Relaxed structures: amorphous Zr48N25Pd18Ti9

A learned potential made each cell by melting and quenching, and DFT then relaxed it at 0 K.

A cell of the glass, with its volume free (N24Pd18Ti9Zr47), relaxed in r2SCAN:
98
Lattice="11.7349 0 0 0 11.7349 0 0 0 11.7349" pbc="T T T"
Zr 2.764 11.305 0.046
Zr 9.163 5.351 0.108
N 7.432 1.979 0.308
Zr 3.462 5.257 0.43
Zr 1.99 8.187 0.478
Ti 6.628 3.752 0.739
N 4.283 7.464 0.706
Zr 5.008 9.618 0.921
Zr 9.086 8.606 1.004
Pd 7.421 10.627 1.049
Zr 9.441 2.02 1.052
Ti 1.178 3.166 1.071
N 4.671 0.231 1.238
Zr 6.405 6.625 1.201
Pd 11.267 7.02 1.255
Pd 11.511 10.063 1.294
Ti 3.887 2.261 1.369
Pd 0.984 0.796 1.962
N 2.772 3.868 2.144
Pd 10.763 4.306 2.207
N 7.528 5.047 2.17
Zr 6.674 1.294 2.312
Pd 2.29 9.715 2.526
Zr 1.443 5.519 2.804
Zr 3.995 7.41 2.849
Zr 9.453 11.001 2.95
N 8.771 1.413 3.078
Zr 9.024 6.522 3.092
N 4.642 2.108 3.289
N 9.132 8.857 3.296
Zr 4.203 11.724 3.345
Zr 4.785 4.427 3.355
Zr 6.886 8.868 3.495
Ti 8.04 3.593 3.57
Zr 11.419 8.415 3.558
Zr 10.772 2.062 3.898
Zr 2.453 2.537 4
Zr 1.089 11.21 4.354
Pd 1.953 7.561 4.662
Pd 3.867 9.534 4.703
N 6.392 4.144 4.927
N 10.308 7.052 4.999
Zr 7.056 6.17 5.105
Zr 8.033 0.963 5.247
Ti 5.33 2.368 5.185
Zr 10.495 4.93 5.191
N 9.322 2.92 5.275
N 3.733 3.732 5.426
Zr 9.077 8.782 5.583
Pd 10.44 11.231 5.559
N 5.678 0.506 5.702
Zr 2.147 5.109 5.716
N 6.914 8.251 5.749
Ti 4.915 7.736 5.923
Pd 0.916 1.552 6.019
Zr 6.305 10.306 6.235
Zr 3.531 0.006 6.471
Pd 1.875 9.461 6.568
Zr 7.782 3.654 6.705
Zr 5.067 4.943 6.851
Zr 11.615 7.466 6.878
Zr 10.331 2.242 7.21
Zr 3.162 2.675 7.332
Pd 2.905 7.042 7.335
Pd 0.391 4.247 7.513
N 8.255 1.649 7.562
N 7.287 5.616 7.578
Zr 0.073 10.947 7.75
N 9.605 7.726 7.812
Zr 6.073 1.29 7.88
Zr 7.39 7.752 7.922
Pd 4.281 9.286 7.925
Zr 8.66 11.267 7.998
Zr 9.594 5.498 8.433
Pd 1.023 1.517 8.737
Zr 2.541 5.083 9.098
Pd 3.742 0.292 9.176
Zr 1.759 8.625 9.302
N 10.314 10.683 9.359
Zr 6.122 10.2 9.609
N 7.282 0.299 9.687
Zr 6.61 5.228 9.729
Zr 10.313 8.576 9.677
Zr 8.198 2.349 9.872
Pd 4.878 3.315 9.894
Zr 4.501 7.479 10.203
Zr 11.218 3.172 10.301
N 10.529 5.257 10.272
Ti 2.576 2.408 10.549
N 2.405 6.779 10.553
Pd 7.454 8.009 10.674
N 9.964 1.392 10.781
Ti 8.87 11.319 10.779
Zr 11.644 11.705 10.84
Ti 0.529 5.904 10.892
N 1.337 9.905 10.929
N 1.559 4.108 10.974
Zr 5.7 0.978 11.181

A cell of the glass, with its volume free (N26Pd18Ti9Zr49), relaxed in r2SCAN:
102
Lattice="11.8855 0 0 0 11.8855 0 0 0 11.8855" pbc="T T T"
Zr 8.094 0.362 0.024
Zr 7.044 3.664 0.132
N 8.197 9.987 0.091
N 10.232 4.049 0.275
Zr 0.575 11.445 0.472
Ti 6.304 9.773 0.768
Zr 6.062 6.569 1.001
Zr 3.851 3.92 1.119
Zr 9.272 5.762 1.125
Zr 11.551 7.819 1.081
Zr 3.351 10.368 1.055
N 11.148 9.928 1.166
Pd 3.258 1.233 1.765
Zr 2.95 7.568 1.769
N 5.769 4.616 1.88
N 11.317 5.787 2.105
Zr 9.227 9.794 2.102
Pd 10.394 0.711 2.185
N 3.032 5.506 2.23
Pd 7.865 1.829 2.338
Zr 10.733 3.615 2.427
Pd 5.856 11.551 2.479
Pd 7.731 7.661 2.739
N 3.089 9.457 3.072
Zr 0.651 10.161 3.053
Zr 0.934 1.416 3.224
Zr 7.543 4.354 3.202
Zr 1.196 5.521 3.257
N 0.879 3.477 3.588
Zr 5.396 8.915 3.567
Zr 5.407 1.954 3.714
Zr 4.597 5.689 3.693
Zr 9.996 6.505 3.938
Zr 3.243 11.414 4.113
Ti 7.993 11.749 4.097
Pd 0.347 7.925 4.342
Pd 9.542 2.365 4.449
Ti 2.914 3.115 4.655
N 1.054 11.685 4.772
Zr 2.93 8.123 4.911
Pd 10.21 9.745 4.929
Pd 7.576 9.426 5.1
N 4.933 7.345 5.213
Pd 6.094 4.071 5.339
N 3.975 1.401 5.363
Zr 7.145 6.716 5.376
Zr 0.256 3.498 5.646
Zr 10.87 0.461 5.715
Pd 1.848 5.819 5.998
Zr 5.49 11.612 6.045
N 9.308 6.531 6.097
Ti 0.771 10.117 6.057
Ti 9.466 4.479 6.203
Zr 7.659 1.755 6.288
Zr 2.041 1.037 6.544
Zr 11.334 6.936 6.701
Pd 3.181 10.117 6.708
Ti 4.817 2.53 6.945
Zr 4.403 5.838 6.999
N 0.037 1.72 7.171
Zr 5.498 8.62 7.396
Zr 8.317 10.778 7.367
N 6.565 6.635 7.481
Pd 2.436 3.71 7.6
Zr 7.156 4.498 7.827
Pd 10.967 9.716 7.802
Zr 8.514 7.602 7.98
N 6.638 2.441 8.108
N 9.267 3.842 8.117
N 5.946 10.646 8.056
Zr 2.303 8.091 8.321
Zr 11.413 3.367 8.503
Ti 6.206 0.596 8.749
N 4.948 4.523 8.653
Pd 0.818 5.707 8.757
N 4.139 7.115 8.799
Zr 11.546 0.349 8.934
Pd 3.527 1.566 9.041
Zr 8.579 1.999 9.301
Zr 3.829 10.873 9.29
N 9.03 8.946 9.574
Zr 6.245 6.277 9.736
Zr 11.115 7.731 9.721
Ti 5.566 3.066 9.784
Zr 6.897 9.851 9.942
Zr 3.259 5.203 9.957
Pd 1.13 10.112 10.001
Zr 9.306 5.061 10.106
N 9.783 0.442 10.333
N 6.828 1.677 10.713
Zr 4.353 8.251 10.697
Zr 10.068 10.3 10.881
Zr 1.912 2.163 11.017
Pd 1.732 7.565 11.11
N 4.88 10.313 11.208
Ti 8.445 7.853 11.326
N 10.305 6.762 11.395
Zr 10.713 2.162 11.452
N 2.281 4.118 11.514
N 7.591 5.848 11.5
Zr 5.125 0.667 11.628
Zr 0.325 5.029 11.66

A cell of the glass, with its volume free (N24Pd18Ti9Zr47), relaxed in r2SCAN:
98
Lattice="11.7468 0 0 0 11.7468 0 0 0 11.7468" pbc="T T T"
Zr 4.796 2.757 0.187
Zr 7.984 2.888 0.449
Zr 1.374 10.741 0.387
Zr 10.478 5.071 0.493
Zr 4.219 5.879 0.476
Zr 11.354 1.698 0.627
N 4.34 8.114 0.575
Ti 4.554 10.184 1.022
Zr 2.063 3.902 1.13
Pd 5.984 0.666 1.159
Zr 8.892 8.681 1.267
Pd 2.784 1.119 1.388
N 8.533 4.68 1.521
N 10.716 7.242 1.722
N 2.342 5.979 1.754
N 11.71 3.782 1.933
N 4.316 4.012 1.93
Zr 8.908 0.197 2.006
Zr 2.718 8.132 2.027
Zr 5.928 7.922 2.253
Zr 6.475 4.429 2.601
N 10.695 1.304 2.703
Zr 0.405 5.843 2.828
N 9.674 10.174 2.77
Zr 11.489 9.02 2.882
Zr 9.664 3.195 2.993
Zr 9.047 6.271 2.993
N 4.377 9.659 2.955
N 7.808 7.941 3.192
Zr 2.668 11.12 3.349
Ti 5.85 11.095 3.319
Pd 7.145 1.611 3.578
Zr 3.589 5.436 3.635
Zr 4.205 2.529 3.742
Zr 0.96 2.784 3.675
Zr 11.041 11.668 4.309
N 8.172 4.776 4.355
Pd 1.737 7.6 4.502
Zr 8.627 9.393 4.466
N 5.369 4.487 4.567
Zr 6.707 6.463 4.931
Zr 4.333 8.837 4.949
N 2.749 3.791 5.01
N 10.869 9.565 5.168
Zr 6.994 3.447 5.633
Zr 10.007 4.853 5.605
Zr 11.002 7.469 5.702
Zr 5.578 0.32 5.796
Pd 11.208 2.407 5.813
Ti 1.406 5.173 5.761
Pd 2.982 11.67 5.911
Zr 1.153 9.735 5.976
Zr 8.694 0.91 6.129
Pd 6.687 9.638 6.301
Zr 2.24 2.371 6.605
Zr 4.406 4.658 6.61
Pd 3.269 7.095 6.607
N 6.401 5.541 6.87
Pd 8.682 7.54 6.93
N 11.716 5.781 7.115
Pd 0.432 0.237 7.198
N 6.845 1.393 7.178
Pd 9.311 3.365 7.512
Zr 10.101 9.845 7.502
Zr 5.842 7.517 7.773
Ti 0.221 3.885 7.985
Zr 3.646 10.156 8.066
Zr 1.253 7.352 8.236
Zr 4.817 1.79 8.265
Ti 7.537 5.293 8.38
Zr 7.112 10.975 8.647
Ti 7.515 2.34 8.759
N 5.104 11.457 8.785
Zr 10.382 5.938 8.943
Zr 10.534 1.199 9.038
Pd 3.781 6.593 9.247
N 10.73 8.982 9.429
Ti 0.647 10.223 9.358
N 7.064 6.949 9.483
Zr 2.983 4.042 9.576
Ti 8.79 8.09 9.719
Zr 1.824 1.185 9.813
Pd 5.759 4.206 9.825
N 2.544 10.848 9.982
Pd 9.393 3.647 10.142
N 3.821 1.882 10.178
Pd 0.363 3.562 10.439
Ti 4.316 11.655 10.552
N 11.739 0.17 10.671
Pd 8.168 0.818 10.712
Pd 1.41 6.056 10.713
Zr 2.892 8.746 10.703
Zr 5.858 8.262 10.771
Zr 9.976 10.636 10.842
N 9.554 6.806 11.017
Zr 7.626 5.885 11.426
Zr 11.46 8.018 11.364
Pd 7.194 10.303 11.699

A cell of the glass, with its volume free (N26Pd18Ti9Zr49), relaxed in r2SCAN:
102
Lattice="11.9023 0 0 0 11.9023 0 0 0 11.9023" pbc="T T T"
N 2.343 3.047 0.346
Pd 4.908 5.496 0.374
Zr 8.613 9.725 0.423
Zr 0.12 7.352 0.47
N 8.204 5.762 0.626
N 11.016 2.688 0.804
Zr 3.219 7.643 0.808
N 1.487 9.208 0.828
Zr 0.015 10.889 0.817
Zr 9.267 1.039 0.981
Ti 6.827 7.164 1.013
N 8.128 2.876 1.373
N 11.147 5.394 1.384
Zr 3.163 10.662 1.561
Ti 7.065 4.452 1.785
Zr 0.842 2.011 1.863
Zr 3.917 3.376 1.971
Pd 6.917 11.27 1.991
N 1.647 6.769 2.096
Zr 9.384 6.496 2.227
Pd 4.577 0.798 2.458
N 7.681 7.844 2.645
Zr 9.984 3.556 2.702
N 3.515 8.819 2.727
Pd 10.493 9.631 2.665
Zr 5.759 9.009 2.827
Zr 7.09 1.866 3.02
Ti 0.507 5.458 2.952
N 5.815 3.654 3.071
Zr 1.227 8.737 3.059
Pd 10.516 0.819 3.372
N 8.317 4.893 3.407
Zr 3.517 6.606 3.459
Pd 1.087 11.582 3.452
Zr 6.687 6.263 4.122
Pd 8.39 11.119 4.246
Pd 2.469 4.023 4.354
Zr 8.774 8.602 4.394
Zr 2.987 1.327 4.51
N 5.069 7.666 4.67
Pd 10.136 5.532 4.778
Pd 11.289 7.913 4.831
Zr 3.672 9.542 4.824
Zr 11.785 2.808 4.926
Ti 5.32 3.278 4.997
N 7.068 2.075 5.238
Ti 7.995 3.965 5.242
Zr 5.844 11.869 5.195
Zr 11.09 10.953 5.277
Ti 8.979 1.372 5.539
Pd 2.004 7.555 5.843
N 6.365 4.983 5.857
Zr 6.327 8.843 5.988
Pd 1.562 10.367 6.008
N 4.48 1.653 6.082
Zr 0.359 5.515 6.354
Zr 4.391 6.149 6.352
Pd 1.064 1.152 6.479
N 4.802 10.311 6.584
Pd 9.96 3.772 6.846
Zr 8.789 6.993 7.101
Zr 3.28 3.318 7.242
Zr 9.015 10.37 7.244
Zr 3.619 0.135 7.353
Zr 6.482 1.794 7.428
Zr 11.746 8.445 7.433
Pd 10.306 0.94 7.76
Zr 6.219 4.453 8.061
Zr 3.121 8.97 8.08
Pd 6.266 7.704 8.283
N 3.945 4.959 8.402
Zr 6.094 10.706 8.389
Zr 0.456 3.05 8.517
N 9.837 8.474 8.472
Zr 0.808 11.436 8.552
Zr 1.851 5.95 9.021
N 1.038 9.152 9.018
Ti 9.174 3.106 9.078
Zr 10.63 5.821 9.29
Pd 4.767 1.664 9.569
Ti 8.146 8.821 9.593
Zr 4.551 6.536 9.712
Pd 3.749 11.003 9.941
Zr 8.426 0.073 9.951
Zr 10.793 9.917 9.978
N 10.956 3.722 10.052
Zr 3.534 3.774 10.525
Zr 7.511 5.984 10.467
N 7.006 10.5 10.481
N 0.291 6.29 10.582
N 0.622 11.381 10.682
Zr 11.133 1.393 10.799
N 8.935 2.07 10.807
Ti 1.839 9.657 10.786
Zr 6.875 2.691 11.101
Zr 2.267 1.019 11.244
Zr 5.486 9.093 11.156
N 7.574 8.068 11.34
N 9.925 11.332 11.505
Zr 0.564 4.226 11.609
Zr 5.713 0.049 11.66
Zr 9.523 4.089 11.836

A cell of the glass, with its volume free (N24Pd18Ti9Zr47), relaxed in r2SCAN:
98
Lattice="11.6937 0 0 0 11.6937 0 0 0 11.6937" pbc="T T T"
Zr 6.337 3.103 0.321
Zr 4.545 9.705 0.321
Zr 10.822 10.383 0.526
N 6.961 1.062 0.875
Zr 3.725 5.021 1.006
Zr 2.013 11.551 1.019
Zr 9.508 4.353 1.186
Zr 0.204 6.926 1.239
N 4.363 2.905 1.35
Ti 7.524 10.935 1.553
Zr 11.099 1.648 1.724
Pd 3.405 7.711 1.748
Pd 6.661 5.402 1.793
Zr 4.932 0.79 1.91
Zr 6.514 8.22 2.182
Pd 1.269 9.312 2.206
Pd 9.093 6.989 2.299
N 5.627 10.34 2.29
Zr 2.436 2.64 2.523
Pd 0.448 4.546 2.591
Zr 7.817 2.029 2.874
N 2.938 0.502 2.964
N 3.537 4.644 3.239
Ti 5.174 3.501 3.325
Zr 3.653 10.035 3.405
Zr 10.651 8.981 3.473
Pd 1.496 7.049 3.724
N 5.816 1.599 3.846
Zr 0.915 0.108 4.039
Zr 4.466 6.498 4.001
Zr 7.755 5.401 4.142
Pd 8.169 9.117 4.165
Zr 10.622 3.072 4.342
Ti 10.908 6.024 4.313
Zr 6.317 11.112 4.318
Zr 9.38 0.054 4.367
Zr 3.812 1.141 4.932
Zr 2.192 4.634 4.916
N 11.268 10.379 4.965
N 8.924 2.026 5.05
N 6.136 6.417 5.19
N 2.475 10.875 5.329
Zr 1.366 9.007 5.5
Zr 6.873 2.145 5.806
Pd 9.386 7.233 5.785
Pd 1.125 2.358 5.851
Zr 6.737 8.154 6.186
N 5.475 0.389 6.3
Zr 4.223 10.254 6.473
Pd 3.854 3.585 6.567
Pd 8.947 4.298 6.684
Zr 10.154 9.944 6.726
Zr 6.218 4.982 6.752
Pd 4.079 7.524 6.89
Ti 11.402 4.914 6.986
Zr 10.038 1.597 7.228
Zr 1.471 0.1 7.348
Pd 11.617 7.586 7.263
Zr 7.192 11.118 7.256
Pd 2.087 5.866 7.415
N 5.881 3.069 7.653
Zr 4.579 1.29 8.127
Ti 9.035 6.339 8.146
N 11.136 11.491 8.188
Ti 2.31 8.619 8.339
Zr 1.867 3.336 8.615
Pd 8.285 8.712 8.617
Pd 6.189 6.726 8.682
Zr 7.486 2.532 9.032
N 2.356 1.177 9.104
Zr 5.366 9.234 9.138
N 9.645 1.743 9.375
Zr 4.874 4.175 9.367
Zr 11.566 9.662 9.355
Zr 9.038 11.296 9.494
Zr 10.193 3.848 9.717
Zr 0.105 6.565 9.729
Ti 2.858 11.006 9.94
Zr 3.199 6.583 10.047
N 5.415 2.197 10.139
N 3.38 8.949 10.101
Zr 0.136 1.082 10.174
N 3.008 4.257 10.489
Zr 7.495 5.537 10.64
Ti 5.968 0.366 10.728
N 0.987 10.773 10.913
N 8.298 3.638 10.986
Zr 3.382 2.122 11.061
Pd 7.268 9.519 11.147
N 11.284 8.295 11.158
Zr 9.269 7.797 11.281
Ti 1.7 8.741 11.259
Zr 0.954 4.105 11.535
N 1.683 6.494 11.501
Pd 5.475 7.041 11.512
N 4.009 0.071 11.623
Zr 8.921 1.553 11.571
N 10.89 2.839 11.64

A cell of the glass, with its volume free (N26Pd18Ti9Zr49), relaxed in r2SCAN:
102
Lattice="11.9078 0 0 0 11.9078 0 0 0 11.9078" pbc="T T T"
Pd 5.403 4.301 0.158
Pd 6.537 6.919 0.247
Zr 4.069 9.165 0.659
Zr 10.765 2.072 1.033
N 7.344 0.273 1.114
Zr 11.611 11.153 1.309
Zr 4.233 6.355 1.403
Zr 5.237 11.68 1.384
Zr 1.485 4.809 1.496
Zr 11.094 7.945 1.464
Zr 2.024 1.53 1.619
N 4.796 1.908 1.595
Pd 1.774 9.865 1.849
Zr 6.981 2.16 1.956
Ti 10.079 5.294 2.001
Pd 7.117 5.074 2.31
N 0.143 1.104 2.447
Ti 8.132 7.52 2.421
Zr 8.432 10.948 2.431
Zr 4.359 3.478 2.864
Ti 1.888 7.578 2.929
N 3.761 8.2 2.932
N 2.263 3.28 2.994
Pd 9.233 2.919 3.061
N 9.883 6.937 3.229
Zr 5.562 9.319 3.277
Pd 3.162 11.542 3.307
Pd 11.768 3.867 3.47
N 7.703 9.086 3.742
Pd 11.444 9.778 3.681
Pd 4.689 6.386 3.957
Zr 11.037 0.609 4.18
Pd 5.862 0.684 4.172
Ti 11.627 6.484 4.244
Zr 8.886 5.293 4.584
Zr 2.086 1.909 4.726
Zr 2.3 5.036 4.693
Pd 6.242 4.543 4.852
N 1.528 7.309 4.919
Zr 9.527 8.465 4.942
Zr 8.169 1.816 5.439
Zr 6.772 7.534 5.351
Zr 3.412 8.375 5.369
N 5.226 9.603 5.379
Pd 1.383 10.835 5.41
Zr 7.328 10.642 5.524
Zr 11.201 3.295 5.993
Ti 0.374 8.64 6.017
Zr 3.978 11.537 5.971
Zr 4.994 2.578 6.11
N 9.173 3.768 6.088
N 10.534 1.195 6.319
N 2.909 1.507 6.729
N 2.845 5.262 6.707
Ti 10.196 10.976 6.657
N 7.558 8.976 6.929
N 8.224 0.033 6.958
N 10.488 8.805 6.966
Zr 4.768 5.906 7.137
Zr 10.608 6.434 7.139
Zr 0.624 0.732 7.311
Zr 7.633 4.393 7.319
N 6.956 2.407 7.427
Zr 5.433 9.263 7.537
Zr 2.373 3.472 7.592
Zr 1.813 6.79 7.73
N 3.666 7.949 7.701
Ti 6.273 0.544 7.895
N 4.398 11.13 8.023
Zr 9.235 1.629 8.083
Zr 7.858 7.444 8.356
Zr 2.511 9.864 8.372
Ti 3.529 1.032 8.613
Pd 11.629 3.703 8.572
Zr 8.215 10.491 8.692
Zr 5.455 3.218 9.09
Zr 10.969 8.886 9.119
Pd 9.349 5.035 9.36
N 3.232 2.921 9.595
Pd 6.451 5.632 9.733
N 5.583 1.136 9.756
N 8.811 8.696 9.825
N 1.993 6.56 9.882
Zr 4.355 7.618 9.868
Ti 0.046 5.979 9.968
Zr 10.969 11.874 10.136
Zr 4.976 10.895 10.166
Pd 9.834 2.574 10.462
N 3.204 9.486 10.51
Zr 1.186 2.438 10.551
Zr 3.037 4.908 10.599
Zr 7.551 0.772 10.952
N 11.392 7.627 11.001
Zr 9.315 7.067 11.172
Zr 1.55 8.166 11.218
Zr 2.143 11.379 11.152
Zr 4.22 1.908 11.397
Zr 7.099 9.331 11.452
N 0.426 0.757 11.735
Zr 8.015 4.224 11.714
Pd 11.094 4.564 11.809
Pd 9.589 10.087 11.842
